Relaxed structures from a DFT study of interstitial H near the interface of h-BN on monolayer MoS2

They can include metastable forms and reference structures, such as a clean host or a free molecule. Learned potentials proposed many of the starting structures, and made any amorphous part.

A periodic cell (B126HMo26N126S52, net moment 1 μB), relaxed in r2SCAN+rVV10:
331
Lattice="11.4384 0 0 0 19.8119 0 0 0 16.3476" pbc="T T T"
S 2.092 0.194 1.515
S 10.451 0.951 1.521
S 7.375 1.712 1.523
S 4.295 2.477 1.524
S 1.215 3.237 1.527
S 9.574 3.995 1.529
S 6.493 4.759 1.531
S 3.413 5.521 1.532
S 0.337 6.28 1.533
S 8.695 7.042 1.534
S 5.613 7.803 1.534
S 2.535 8.563 1.533
S 10.896 9.324 1.533
S 7.815 10.085 1.533
S 4.735 10.842 1.531
S 1.654 11.602 1.528
S 10.012 12.367 1.53
S 6.936 13.127 1.527
S 3.855 13.883 1.52
S 0.768 14.65 1.518
S 9.131 15.419 1.522
S 6.062 16.181 1.516
S 2.974 16.944 1.493
S 11.325 17.713 1.514
S 8.255 18.474 1.518
S 5.182 19.24 1.514
Mo 8.693 0.438 3.073
Mo 5.615 1.202 3.072
Mo 2.536 1.964 3.074
Mo 10.894 2.724 3.078
Mo 7.814 3.486 3.081
Mo 4.734 4.25 3.082
Mo 1.656 5.01 3.084
Mo 10.015 5.771 3.085
Mo 6.934 6.534 3.086
Mo 3.854 7.296 3.087
Mo 0.777 8.057 3.087
Mo 9.136 8.819 3.087
Mo 6.055 9.58 3.086
Mo 2.975 10.34 3.084
Mo 11.335 11.102 3.084
Mo 8.255 11.864 3.083
Mo 5.175 12.624 3.078
Mo 2.094 13.386 3.073
Mo 10.451 14.151 3.075
Mo 7.374 14.912 3.073
Mo 4.296 15.674 3.058
Mo 1.212 16.439 3.057
Mo 9.571 17.202 3.069
Mo 6.496 17.964 3.067
Mo 3.416 18.727 3.055
Mo 0.334 19.49 3.068
S 2.098 0.18 4.617
S 10.454 0.941 4.626
S 7.372 1.703 4.628
S 4.294 2.466 4.628
S 1.216 3.227 4.631
S 9.575 3.988 4.635
S 6.492 4.753 4.637
S 3.414 5.516 4.638
S 0.338 6.277 4.639
S 8.696 7.04 4.64
S 5.613 7.804 4.641
S 2.536 8.565 4.64
S 10.897 9.328 4.64
S 7.815 10.09 4.639
S 4.734 10.851 4.636
S 1.655 11.614 4.634
S 10.014 12.376 4.633
S 6.934 13.137 4.631
S 3.855 13.901 4.621
S 0.774 14.665 4.62
S 9.131 15.424 4.625
S 6.051 16.185 4.617
S 2.975 16.948 4.604
S 11.334 17.709 4.616
S 8.252 18.47 4.622
S 5.172 19.231 4.616
B 4.792 0.242 7.95
N 8.605 0.242 7.922
N 6.154 0.714 7.939
N 3.703 1.184 7.949
B 11.329 1.186 7.944
N 1.252 1.657 7.946
B 3.976 2.601 7.947
B 1.524 3.073 7.95
N 2.887 3.544 7.948
B 3.976 9.203 7.947
B 1.524 9.675 7.944
N 2.887 10.148 7.937
N 8.606 13.449 7.948
B 8.878 14.864 7.948
N 7.788 15.808 7.949
B 8.06 17.223 7.932
N 9.423 17.694 7.934
N 6.97 18.166 7.936
B 9.695 19.11 7.926
B 7.243 19.582 7.925
N 11.057 19.581 7.945
B 2.341 0.713 7.952
B 8.878 1.658 7.953
B 6.428 2.13 7.961
N 10.24 2.13 7.965
N 7.789 2.601 7.987
N 5.338 3.072 7.973
B 10.511 3.545 7.996
N 0.435 4.016 7.983
B 8.062 4.016 8.029
B 5.611 4.488 8.001
N 9.423 4.488 8.047
B 3.159 4.96 7.959
B 0.707 5.432 7.988
N 4.522 5.43 7.988
N 2.069 5.902 7.965
N 11.056 6.374 8.027
B 4.794 6.845 7.988
B 2.342 7.317 7.954
N 6.155 7.316 8.03
N 3.704 7.788 7.955
B 11.328 7.789 7.997
N 1.251 8.26 7.958
B 8.877 8.259 8.035
B 6.427 8.731 8.002
N 10.239 8.732 8.011
N 7.788 9.203 8.015
N 5.338 9.675 7.966
B 10.511 10.146 7.972
N 0.435 10.619 7.955
B 8.061 10.617 7.973
B 5.61 11.09 7.958
N 9.422 11.09 7.965
B 3.159 11.563 7.959
N 6.971 11.562 7.959
B 0.708 12.034 7.965
N 4.521 12.035 7.969
N 2.07 12.507 7.986
B 9.695 12.505 7.953
B 7.243 12.977 7.952
N 11.057 12.978 7.973
B 4.792 13.45 7.988
B 2.342 13.921 8.014
N 6.154 13.922 7.976
N 3.703 14.394 8.03
B 11.33 14.392 7.987
N 1.253 14.864 8.03
B 6.426 15.336 7.97
N 10.24 15.336 7.972
B 3.975 15.807 8.024
B 1.524 16.279 8.024
N 5.336 16.28 8.003
N 2.886 16.751 8.045
B 10.512 16.75 7.964
N 0.436 17.222 8.002
B 5.609 17.695 7.969
B 3.158 18.167 8.001
B 0.707 18.638 7.973
N 4.519 18.638 7.983
N 2.069 19.109 7.987
N 6.972 4.959 8.05
B 9.694 5.903 8.053
B 7.245 6.373 8.055
N 8.606 6.845 8.074
B 2.89 16.756 11.118
N 4.795 0.246 11.237
B 8.609 0.249 11.248
N 2.344 0.718 11.236
B 6.159 0.721 11.244
B 3.706 1.193 11.238
N 11.331 1.19 11.248
B 1.254 1.664 11.244
B 2.071 12.506 11.245
N 4.795 13.455 11.243
N 2.345 13.926 11.227
B 6.159 13.925 11.244
B 3.707 14.392 11.21
N 11.332 14.398 11.242
B 1.253 14.864 11.209
N 6.43 15.342 11.241
B 10.242 15.341 11.241
N 3.978 15.814 11.189
B 7.793 15.813 11.246
N 1.529 16.285 11.187
B 5.346 16.285 11.207
N 10.515 16.757 11.238
B 0.434 17.231 11.205
N 8.064 17.229 11.25
N 5.613 17.7 11.223
B 9.425 17.702 11.243
N 3.162 18.17 11.188
B 6.978 18.174 11.238
N 0.71 18.644 11.221
B 4.528 18.647 11.205
B 2.069 19.12 11.205
N 9.698 19.116 11.247
N 7.247 19.587 11.249
B 11.057 19.59 11.236
N 8.88 1.662 11.254
N 6.429 2.133 11.254
B 10.241 2.136 11.251
N 3.978 2.604 11.253
B 7.791 2.607 11.253
N 1.527 3.076 11.255
B 5.34 3.078 11.253
B 2.888 3.55 11.254
N 10.514 3.548 11.255
B 0.437 4.021 11.255
N 8.063 4.02 11.256
N 5.611 4.491 11.258
B 9.424 4.493 11.255
N 3.16 4.963 11.258
B 6.973 4.964 11.256
N 0.71 5.435 11.257
B 4.522 5.435 11.257
B 2.071 5.907 11.257
N 9.697 5.907 11.257
N 7.245 6.378 11.258
B 11.058 6.378 11.256
N 4.794 6.85 11.259
B 8.607 6.85 11.257
N 2.343 7.322 11.259
B 6.156 7.322 11.258
B 3.705 7.793 11.259
N 11.331 7.794 11.259
B 1.254 8.264 11.258
N 8.88 8.266 11.259
N 6.429 8.737 11.261
B 10.241 8.736 11.258
N 3.978 9.209 11.261
B 7.79 9.208 11.26
N 1.527 9.68 11.26
B 5.34 9.679 11.26
B 2.888 10.15 11.258
N 10.514 10.153 11.261
B 0.437 10.622 11.258
N 8.063 10.625 11.263
N 5.612 11.096 11.262
B 9.425 11.094 11.261
N 3.161 11.567 11.257
B 6.974 11.566 11.26
N 0.71 12.039 11.256
B 4.523 12.036 11.252
N 9.698 12.512 11.262
N 7.246 12.984 11.26
B 11.059 12.98 11.251
B 8.608 13.453 11.257
N 8.881 14.87 11.256
H 2.896 16.79 13.173
N 2.891 16.771 14.212
N 8.613 6.862 14.44
B 8.884 1.677 14.547
N 10.246 2.146 14.536
B 6.436 2.153 14.548
N 7.797 2.619 14.517
N 5.346 3.092 14.54
B 10.518 3.565 14.51
N 0.441 4.035 14.527
B 8.069 4.036 14.477
B 5.619 4.508 14.512
N 9.43 4.505 14.461
N 6.98 4.976 14.461
N 4.529 5.448 14.528
B 0.714 5.451 14.524
B 9.702 5.921 14.459
B 7.252 6.391 14.459
N 11.063 6.392 14.486
B 4.801 6.863 14.528
N 6.162 7.333 14.487
B 11.335 7.806 14.517
B 8.885 8.275 14.481
B 6.435 8.745 14.516
N 10.246 8.749 14.505
N 7.795 9.218 14.503
B 10.518 10.161 14.547
B 8.067 10.629 14.548
N 2.076 12.527 14.535
B 4.808 13.452 14.546
B 2.345 13.928 14.499
N 3.712 14.407 14.492
B 11.321 14.399 14.541
N 1.253 14.88 14.487
B 4.027 15.782 14.458
B 1.468 16.274 14.453
N 5.343 16.293 14.514
N 0.435 17.236 14.51
B 5.619 17.714 14.537
B 3.174 18.247 14.483
B 0.705 18.66 14.531
N 4.524 18.66 14.533
N 2.074 19.131 14.529
B 4.803 0.276 14.572
N 8.61 0.257 14.576
B 2.347 0.748 14.572
N 6.161 0.733 14.572
N 3.709 1.206 14.575
B 11.333 1.207 14.56
N 1.257 1.677 14.569
B 3.984 2.627 14.57
B 1.53 3.097 14.564
N 2.893 3.563 14.568
B 3.166 4.981 14.556
N 2.076 5.921 14.55
B 2.349 7.335 14.562
N 3.711 7.806 14.562
N 1.258 8.279 14.558
B 3.984 9.219 14.572
B 1.531 9.691 14.574
N 5.345 9.69 14.555
N 2.893 10.166 14.583
N 0.442 10.637 14.565
B 5.619 11.101 14.567
N 9.428 11.105 14.556
B 3.167 11.576 14.564
N 6.978 11.576 14.567
B 0.712 12.047 14.556
N 4.528 12.049 14.561
B 9.698 12.516 14.573
B 7.252 12.986 14.577
N 11.061 12.992 14.555
N 8.611 13.463 14.58
N 6.16 13.935 14.557
B 8.88 14.874 14.578
B 6.442 15.342 14.559
N 10.243 15.35 14.553
N 7.793 15.822 14.574
B 10.501 16.763 14.555
B 8.062 17.237 14.579
N 9.423 17.709 14.576
N 6.97 18.182 14.569
B 9.696 19.127 14.574
B 7.249 19.602 14.578
N 11.063 19.595 14.556

A periodic cell (B126HMo26N126S52, net moment 1 μB), relaxed in r2SCAN+rVV10:
331
Lattice="11.4384 0 0 0 19.8119 0 0 0 16.3476" pbc="T T T"
S 4.604 0.045 1.533
S 1.525 0.804 1.534
S 9.883 1.568 1.531
S 6.804 2.332 1.527
S 3.726 3.093 1.526
S 0.646 3.856 1.526
S 9.003 4.62 1.523
S 5.925 5.382 1.522
S 2.848 6.145 1.522
S 11.205 6.909 1.522
S 8.124 7.669 1.521
S 5.046 8.431 1.521
S 1.966 9.195 1.523
S 10.325 9.956 1.524
S 7.245 10.716 1.524
S 4.163 11.481 1.526
S 1.085 12.245 1.53
S 9.447 13.005 1.531
S 6.365 13.767 1.531
S 3.282 14.53 1.535
S 0.206 15.291 1.541
S 8.568 16.052 1.536
S 5.484 16.814 1.535
S 2.403 17.573 1.541
S 10.765 18.334 1.541
S 7.685 19.096 1.534
Mo 11.203 0.302 3.091
Mo 8.123 1.065 3.086
Mo 5.045 1.826 3.084
Mo 1.966 2.588 3.084
Mo 10.323 3.351 3.082
Mo 7.244 4.114 3.079
Mo 4.167 4.875 3.079
Mo 1.087 5.638 3.078
Mo 9.444 6.4 3.077
Mo 6.365 7.16 3.077
Mo 3.287 7.923 3.077
Mo 0.206 8.685 3.078
Mo 8.564 9.445 3.078
Mo 5.485 10.207 3.079
Mo 2.405 10.97 3.082
Mo 10.764 11.732 3.084
Mo 7.685 12.493 3.084
Mo 4.604 13.257 3.086
Mo 1.525 14.019 3.091
Mo 9.885 14.78 3.092
Mo 6.806 15.543 3.09
Mo 3.724 16.305 3.093
Mo 0.645 17.066 3.097
Mo 9.005 17.829 3.093
Mo 5.925 18.591 3.089
Mo 2.845 19.352 3.092
S 4.607 0.051 4.644
S 1.526 0.811 4.645
S 9.881 1.576 4.642
S 6.803 2.338 4.638
S 3.728 3.099 4.638
S 0.645 3.862 4.637
S 9.001 4.624 4.635
S 5.925 5.385 4.634
S 2.848 6.147 4.634
S 11.204 6.909 4.633
S 8.124 7.668 4.633
S 5.046 8.428 4.634
S 1.966 9.191 4.634
S 10.325 9.951 4.635
S 7.245 10.711 4.636
S 4.164 11.474 4.638
S 1.084 12.236 4.641
S 9.445 12.997 4.642
S 6.365 13.762 4.642
S 3.284 14.525 4.646
S 0.206 15.287 4.65
S 8.566 16.051 4.647
S 5.486 16.815 4.646
S 10.763 18.338 4.65
S 7.684 19.102 4.644
S 2.406 17.575 4.65
B 4.977 0.056 7.949
N 6.339 0.528 7.943
B 7.429 6.188 7.943
B 4.976 6.66 7.942
N 6.339 7.132 7.925
N 3.887 7.603 7.949
B 6.611 8.548 7.945
N 0.62 10.434 7.945
B 0.075 14.208 7.942
N 1.437 14.678 7.937
N 10.423 15.15 7.945
B 1.709 16.094 7.933
N 3.072 16.565 7.948
B 10.697 16.566 7.931
N 0.62 17.038 7.909
N 9.606 17.51 7.936
B 3.343 17.981 7.944
B 0.892 18.453 7.935
N 2.254 18.926 7.941
B 9.88 18.925 7.946
B 7.429 19.396 7.949
N 8.791 0.057 7.955
B 2.526 0.529 7.975
B 0.075 1 8.001
N 3.887 1.001 7.968
N 1.437 1.472 8.018
B 9.064 1.472 7.983
B 6.612 1.943 7.954
N 10.425 1.943 8.022
B 4.159 2.416 7.982
N 7.974 2.415 7.974
B 1.709 2.887 8.04
N 5.521 2.887 7.959
N 3.07 3.359 8.02
B 10.697 3.358 8.042
B 8.246 3.83 7.982
B 5.794 4.301 7.954
N 9.608 4.301 8.021
B 3.342 4.773 8.001
N 7.156 4.773 7.95
B 0.891 5.244 8.04
N 4.704 5.245 7.958
N 2.253 5.716 8.017
B 9.88 5.715 8.004
N 11.241 6.187 8.021
N 8.791 6.659 7.962
B 2.525 7.131 7.978
B 0.075 7.602 7.982
N 1.436 8.074 7.97
B 9.062 8.075 7.956
N 10.424 8.546 7.96
B 4.16 9.019 7.956
N 7.973 9.019 7.953
B 1.709 9.49 7.954
N 5.522 9.492 7.965
N 3.071 9.962 7.961
B 10.696 9.962 7.954
B 8.245 10.435 7.983
B 5.795 10.906 8.007
N 9.607 10.906 7.972
B 3.344 11.378 7.984
N 7.156 11.378 8.023
B 0.892 11.849 7.95
N 4.706 11.849 8.025
N 2.255 12.32 7.969
B 9.879 12.322 7.979
B 7.428 12.793 8.04
N 11.241 12.792 7.952
B 4.978 13.264 8.04
N 8.789 13.264 8.016
B 2.527 13.736 7.974
N 3.889 14.207 8.014
B 9.062 14.679 7.992
B 6.611 15.15 8.034
B 4.16 15.622 7.995
N 7.972 15.622 8.008
N 5.522 16.093 8.013
B 8.245 17.037 7.968
B 5.794 17.508 7.974
N 7.156 17.98 7.962
N 4.705 18.453 7.95
N 11.242 19.398 7.953
N 0.62 3.83 8.065
N 6.339 13.736 8.063
N 4.977 0.057 11.248
B 8.791 0.056 11.244
N 2.529 0.534 11.217
N 0.074 1.007 11.217
B 3.89 1.003 11.238
B 1.437 1.476 11.224
N 9.062 1.472 11.248
B 10.424 1.947 11.238
N 4.162 2.417 11.248
N 1.71 2.89 11.243
B 3.072 3.36 11.247
N 10.696 3.361 11.248
B 0.62 3.832 11.247
N 3.344 11.374 11.247
N 0.892 11.848 11.247
B 4.706 11.847 11.247
B 2.255 12.317 11.237
N 9.88 12.32 11.247
N 7.428 12.79 11.247
B 11.242 12.793 11.242
N 4.978 13.261 11.242
B 8.789 13.261 11.237
N 2.529 13.73 11.216
B 6.339 13.734 11.243
N 0.075 14.208 11.226
B 3.89 14.204 11.223
B 1.442 14.675 11.199
N 9.058 14.675 11.217
N 6.611 15.149 11.239
B 10.418 15.149 11.199
N 4.165 15.62 11.216
B 7.971 15.621 11.223
N 1.724 16.081 11.166
B 5.523 16.093 11.233
B 3.075 16.561 11.2
N 10.677 16.56 11.165
N 8.239 17.038 11.216
N 5.792 17.51 11.243
B 9.601 17.508 11.199
N 3.341 17.981 11.227
B 7.153 17.982 11.237
N 0.896 18.473 11.166
B 4.703 18.453 11.242
B 2.254 18.932 11.2
N 9.88 18.924 11.227
N 7.428 19.397 11.249
B 11.242 19.404 11.2
B 6.339 0.528 11.252
N 6.612 1.944 11.254
B 7.973 2.415 11.252
B 5.523 2.888 11.252
N 8.245 3.831 11.253
N 5.795 4.303 11.253
B 9.607 4.303 11.252
N 3.344 4.775 11.251
B 7.157 4.774 11.253
N 0.893 5.247 11.251
B 4.706 5.246 11.252
B 2.254 5.718 11.251
N 9.88 5.718 11.252
N 7.429 6.189 11.252
B 11.242 6.19 11.252
N 4.978 6.661 11.252
B 8.791 6.661 11.252
N 2.527 7.133 11.252
B 6.34 7.132 11.252
N 0.076 7.604 11.252
B 3.889 7.603 11.252
B 1.437 8.076 11.252
N 9.063 8.076 11.252
N 6.612 8.546 11.252
B 10.425 8.547 11.253
N 4.161 9.018 11.252
B 7.974 9.018 11.252
N 1.71 9.49 11.252
B 5.522 9.489 11.252
B 3.071 9.96 11.251
N 10.697 9.962 11.253
B 0.62 10.434 11.251
N 8.246 10.433 11.252
N 5.795 10.903 11.252
B 9.608 10.905 11.252
B 7.156 11.375 11.251
B 0.619 17.038 11.358
H 0.619 17.038 12.724
N 0.621 3.83 14.435
N 6.339 13.738 14.433
B 0.077 1.001 14.53
N 3.888 1 14.537
N 1.438 1.472 14.501
B 9.065 1.472 14.523
B 6.612 1.944 14.543
N 10.426 1.943 14.485
B 4.16 2.416 14.517
N 7.975 2.414 14.525
B 1.709 2.887 14.463
N 5.522 2.887 14.538
N 3.071 3.359 14.479
B 10.698 3.358 14.458
B 8.247 3.83 14.516
B 5.795 4.302 14.545
N 9.609 4.301 14.477
B 3.343 4.774 14.498
N 7.157 4.773 14.549
B 0.892 5.245 14.46
N 4.704 5.245 14.541
N 2.253 5.717 14.483
B 9.881 5.716 14.496
N 11.242 6.188 14.479
N 8.792 6.66 14.54
B 2.526 7.132 14.522
B 0.075 7.603 14.518
N 1.437 8.075 14.53
B 9.063 8.076 14.545
N 10.425 8.548 14.542
B 4.161 9.02 14.542
N 7.974 9.021 14.547
B 1.71 9.491 14.545
N 5.523 9.493 14.533
N 3.072 9.964 14.536
B 10.697 9.963 14.546
B 8.246 10.436 14.515
B 5.795 10.908 14.489
N 9.607 10.908 14.528
B 3.345 11.379 14.514
N 7.157 11.38 14.473
N 4.706 11.851 14.471
N 2.255 12.322 14.537
B 9.879 12.323 14.527
B 7.429 12.795 14.456
B 4.978 13.265 14.459
N 8.79 13.267 14.488
N 3.888 14.209 14.501
B 9.061 14.681 14.536
B 6.611 15.152 14.466
B 4.161 15.622 14.533
N 7.973 15.624 14.505
N 5.521 16.095 14.49
B 5.794 17.509 14.53
N 7.156 17.981 14.542
B 4.977 0.057 14.555
N 8.792 0.056 14.562
B 2.526 0.53 14.555
N 6.34 0.528 14.554
B 7.43 6.189 14.557
B 4.977 6.661 14.559
N 6.34 7.133 14.576
N 3.888 7.604 14.551
B 6.612 8.549 14.554
N 0.62 10.435 14.555
B 0.893 11.851 14.557
N 11.241 12.795 14.566
B 2.528 13.736 14.556
B 0.075 14.208 14.616
N 1.438 14.68 14.639
N 10.423 15.152 14.629
N 3.072 16.565 14.625
B 8.244 17.037 14.559
N 9.607 17.51 14.639
B 3.344 17.982 14.612
N 4.704 18.453 14.563
N 2.254 18.926 14.635
B 9.88 18.926 14.612
B 7.429 19.396 14.557
N 11.243 19.398 14.623
B 1.715 16.091 14.7
B 10.69 16.565 14.702
B 0.894 18.461 14.698
N 0.62 17.039 14.79

A periodic cell (B126HMo26N126S52, net moment 1 μB), relaxed in r2SCAN+rVV10:
331
Lattice="11.4384 0 0 0 19.8119 0 0 0 16.3476" pbc="T T T"
S 1.717 0.594 1.536
S 10.076 1.355 1.532
S 6.995 2.12 1.53
S 3.917 2.881 1.529
S 0.839 3.642 1.528
S 9.195 4.407 1.526
S 6.115 5.169 1.525
S 3.04 5.931 1.524
S 11.398 6.695 1.524
S 8.316 7.456 1.524
S 5.237 8.217 1.523
S 2.159 8.98 1.525
S 10.517 9.743 1.526
S 7.437 10.502 1.526
S 4.356 11.264 1.528
S 1.276 12.029 1.532
S 9.637 12.79 1.533
S 6.557 13.551 1.533
S 3.474 14.315 1.537
S 0.396 15.078 1.541
S 8.759 15.838 1.537
S 5.677 16.601 1.538
S 2.595 17.363 1.542
S 10.956 18.122 1.54
S 7.878 18.884 1.535
S 4.796 19.647 1.536
Mo 11.396 0.089 3.089
Mo 8.316 0.852 3.085
Mo 5.237 1.615 3.084
Mo 2.158 2.375 3.083
Mo 10.516 3.138 3.081
Mo 7.435 3.901 3.079
Mo 4.358 4.662 3.078
Mo 1.28 5.424 3.078
Mo 9.637 6.187 3.077
Mo 6.556 6.948 3.076
Mo 3.479 7.709 3.077
Mo 0.4 8.471 3.077
Mo 8.757 9.232 3.078
Mo 5.677 9.992 3.078
Mo 2.598 10.755 3.08
Mo 10.956 11.518 3.082
Mo 7.877 12.278 3.083
Mo 4.797 13.04 3.085
Mo 1.716 13.805 3.089
Mo 10.076 14.566 3.089
Mo 6.999 15.329 3.088
Mo 3.917 16.092 3.091
Mo 0.836 16.854 3.094
Mo 9.197 17.616 3.09
Mo 6.118 18.379 3.088
Mo 3.038 19.141 3.09
S 1.718 0.6 4.64
S 10.074 1.361 4.637
S 6.995 2.125 4.635
S 3.918 2.886 4.634
S 0.838 3.647 4.633
S 9.194 4.411 4.632
S 6.115 5.172 4.631
S 3.04 5.933 4.63
S 11.398 6.695 4.63
S 8.315 7.456 4.63
S 5.237 8.215 4.63
S 2.159 8.977 4.631
S 10.516 9.738 4.631
S 7.436 10.497 4.632
S 4.357 11.258 4.633
S 1.276 12.022 4.636
S 9.636 12.783 4.637
S 6.558 13.545 4.637
S 3.476 14.31 4.641
S 0.395 15.073 4.644
S 8.758 15.836 4.641
S 5.68 16.601 4.641
S 2.597 17.363 4.645
S 10.955 18.125 4.644
S 7.877 18.889 4.64
S 4.799 19.652 4.639
N 6.268 0.597 7.949
N 4.635 5.315 7.948
B 4.907 6.73 7.933
N 6.27 7.201 7.937
N 3.817 7.673 7.933
B 6.542 8.616 7.936
B 4.09 9.088 7.936
N 7.903 9.088 7.95
B 1.639 9.559 7.949
N 5.452 9.561 7.943
B 10.626 10.03 7.946
N 0.55 10.504 7.948
N 9.536 10.976 7.947
N 9.535 17.579 7.948
B 9.808 18.996 7.947
B 4.907 0.127 7.951
N 8.72 0.126 7.96
B 2.455 0.601 7.964
B 0.005 1.073 7.989
N 3.817 1.07 7.955
N 1.366 1.543 7.997
B 8.993 1.543 7.988
B 6.542 2.014 7.955
N 10.354 2.014 8.025
B 4.09 2.487 7.954
N 7.904 2.485 7.995
B 1.638 2.959 8.011
N 5.452 2.956 7.953
N 3 3.429 7.987
B 10.627 3.43 8.049
B 8.177 3.9 8.011
B 5.725 4.372 7.955
B 3.272 4.844 7.974
N 7.087 4.842 7.985
B 0.821 5.316 8.036
N 2.183 5.787 8.001
B 9.81 5.786 8.038
B 7.36 6.258 7.973
N 11.171 6.258 8.046
N 8.721 6.729 8.006
B 2.455 7.201 7.964
B 0.004 7.672 7.995
N 1.366 8.145 7.972
B 8.993 8.143 7.972
N 10.354 8.616 7.976
N 3.001 10.033 7.954
B 8.175 10.503 7.952
B 5.724 10.975 7.979
B 3.274 11.446 7.987
N 7.085 11.448 7.987
B 0.822 11.917 7.959
N 4.635 11.919 8.022
N 2.184 12.391 8.003
B 9.807 12.389 7.953
B 7.357 12.861 8.006
N 11.171 12.863 7.962
N 8.718 13.334 7.987
B 2.458 13.803 8.029
B 0.003 14.275 7.973
N 1.366 14.748 8.026
B 8.989 14.748 7.979
B 6.539 15.219 8.038
N 10.352 15.22 7.969
N 7.9 15.692 8.007
B 1.638 16.163 8.002
B 10.623 16.635 7.953
N 0.549 17.107 7.978
B 8.172 17.107 7.969
B 5.723 17.578 8.001
N 7.083 18.05 7.977
B 3.273 18.052 7.994
B 0.821 18.525 7.959
N 4.633 18.521 7.989
N 2.183 18.994 7.975
B 7.357 19.466 7.952
N 11.171 19.467 7.961
N 0.549 3.901 8.057
N 9.537 4.371 8.058
B 4.908 13.332 8.051
N 6.268 13.806 8.058
N 3.817 14.277 8.078
B 4.091 15.69 8.058
N 5.45 16.163 8.058
N 2.999 16.635 8.05
N 4.919 0.123 11.239
B 8.726 0.13 11.24
N 2.465 0.59 11.248
B 6.281 0.6 11.243
N 0.013 1.067 11.24
B 3.83 1.069 11.246
B 1.374 1.541 11.246
N 9 1.539 11.246
N 6.55 2.01 11.249
B 10.36 2.015 11.245
B 7.911 2.484 11.249
B 5.46 2.953 11.25
N 10.634 3.424 11.25
B 11.178 6.251 11.25
N 4.915 6.723 11.25
N 2.464 7.194 11.249
B 6.276 7.194 11.25
N 0.013 7.666 11.249
B 3.825 7.664 11.248
B 1.374 8.134 11.247
N 8.999 8.139 11.249
N 6.549 8.61 11.249
B 10.361 8.606 11.247
N 4.099 9.081 11.246
B 7.91 9.079 11.248
N 1.647 9.551 11.243
B 5.46 9.551 11.247
B 3.009 10.018 11.241
N 10.634 10.024 11.243
B 0.557 10.487 11.239
N 8.183 10.497 11.247
N 5.733 10.97 11.246
B 9.544 10.962 11.242
N 3.283 11.437 11.236
B 7.095 11.438 11.246
N 0.831 11.908 11.231
B 4.645 11.908 11.243
B 2.193 12.365 11.228
N 9.818 12.382 11.236
B 11.175 12.838 11.228
N 7.369 12.857 11.246
N 4.917 13.33 11.246
B 8.73 13.324 11.242
N 2.466 13.794 11.238
B 6.283 13.799 11.243
N 0.015 14.266 11.239
B 3.836 14.265 11.243
N 9.008 14.745 11.244
N 6.557 15.217 11.237
B 10.358 15.212 11.244
N 4.107 15.689 11.239
B 7.917 15.69 11.238
B 5.481 16.164 11.229
N 10.634 16.634 11.241
N 8.186 17.105 11.233
N 5.738 17.577 11.232
B 9.536 17.586 11.229
N 3.289 18.049 11.24
B 7.1 18.054 11.235
N 0.829 18.521 11.242
B 4.66 18.529 11.23
B 2.196 19 11.246
N 9.818 18.993 11.233
N 7.369 19.464 11.241
B 11.171 19.477 11.232
N 4.098 2.478 11.25
N 1.647 2.949 11.251
B 3.009 3.424 11.251
B 0.557 3.896 11.25
N 8.183 3.896 11.251
N 5.731 4.365 11.251
B 9.544 4.368 11.251
N 3.281 4.836 11.251
B 7.093 4.839 11.251
N 0.83 5.308 11.251
B 4.642 5.309 11.251
B 2.191 5.779 11.25
N 9.816 5.781 11.251
N 7.365 6.253 11.251
B 8.727 6.723 11.25
B 1.366 14.678 11.278
B 3.075 16.653 11.277
B 0.512 17.146 11.283
N 1.651 16.158 11.525
H 1.66 16.154 12.567
N 0.559 3.892 14.445
N 9.547 4.363 14.442
N 6.277 13.797 14.444
N 8.729 0.117 14.545
B 0.013 1.065 14.527
N 1.375 1.534 14.517
B 9.002 1.535 14.514
B 6.551 2.006 14.544
N 10.364 2.005 14.48
B 4.099 2.479 14.549
N 7.913 2.476 14.505
N 5.461 2.948 14.548
B 1.647 2.951 14.494
N 3.009 3.421 14.515
B 10.636 3.421 14.453
B 8.186 3.892 14.489
B 5.734 4.364 14.545
B 3.281 4.836 14.525
N 7.096 4.834 14.515
B 0.831 5.307 14.463
N 2.192 5.779 14.497
B 9.819 5.778 14.461
B 7.369 6.249 14.527
N 11.18 6.25 14.453
N 8.73 6.72 14.493
B 2.464 7.193 14.531
B 0.013 7.664 14.502
N 1.375 8.136 14.523
B 9.002 8.135 14.525
N 10.363 8.608 14.521
N 7.912 9.08 14.545
B 1.648 9.55 14.546
N 5.461 9.553 14.549
N 3.01 10.024 14.54
B 8.183 10.494 14.541
B 5.734 10.966 14.514
N 9.545 10.967 14.549
B 3.284 11.436 14.516
N 7.094 11.44 14.505
N 4.644 11.911 14.478
N 2.194 12.383 14.519
B 7.365 12.852 14.491
B 4.918 13.322 14.46
N 8.727 13.326 14.517
B 2.469 13.791 14.528
N 3.826 14.268 14.465
B 8.996 14.739 14.54
B 6.549 15.21 14.47
B 4.103 15.68 14.499
N 7.909 15.683 14.502
N 5.458 16.154 14.465
N 3.007 16.625 14.549
B 8.18 17.098 14.543
B 5.732 17.57 14.516
N 7.092 18.041 14.527
N 4.642 18.513 14.537
B 4.916 0.12 14.56
B 2.465 0.595 14.56
N 6.277 0.589 14.551
N 3.826 1.061 14.556
N 4.644 5.306 14.55
B 4.917 6.721 14.564
N 6.279 7.192 14.56
N 3.826 7.665 14.561
B 6.551 8.607 14.558
B 4.1 9.079 14.557
B 10.635 10.021 14.551
N 0.559 10.496 14.551
B 0.831 11.908 14.556
B 9.816 12.38 14.553
N 11.18 12.854 14.563
B 0.009 14.265 14.589
N 1.377 14.741 14.573
N 10.361 15.211 14.582
B 1.648 16.154 14.649
B 10.628 16.626 14.614
N 0.559 17.097 14.629
N 9.544 17.57 14.583
B 3.283 18.047 14.569
B 0.83 18.52 14.61
N 2.192 18.986 14.58
B 9.816 18.988 14.577
B 7.366 19.458 14.55
N 11.18 19.458 14.573
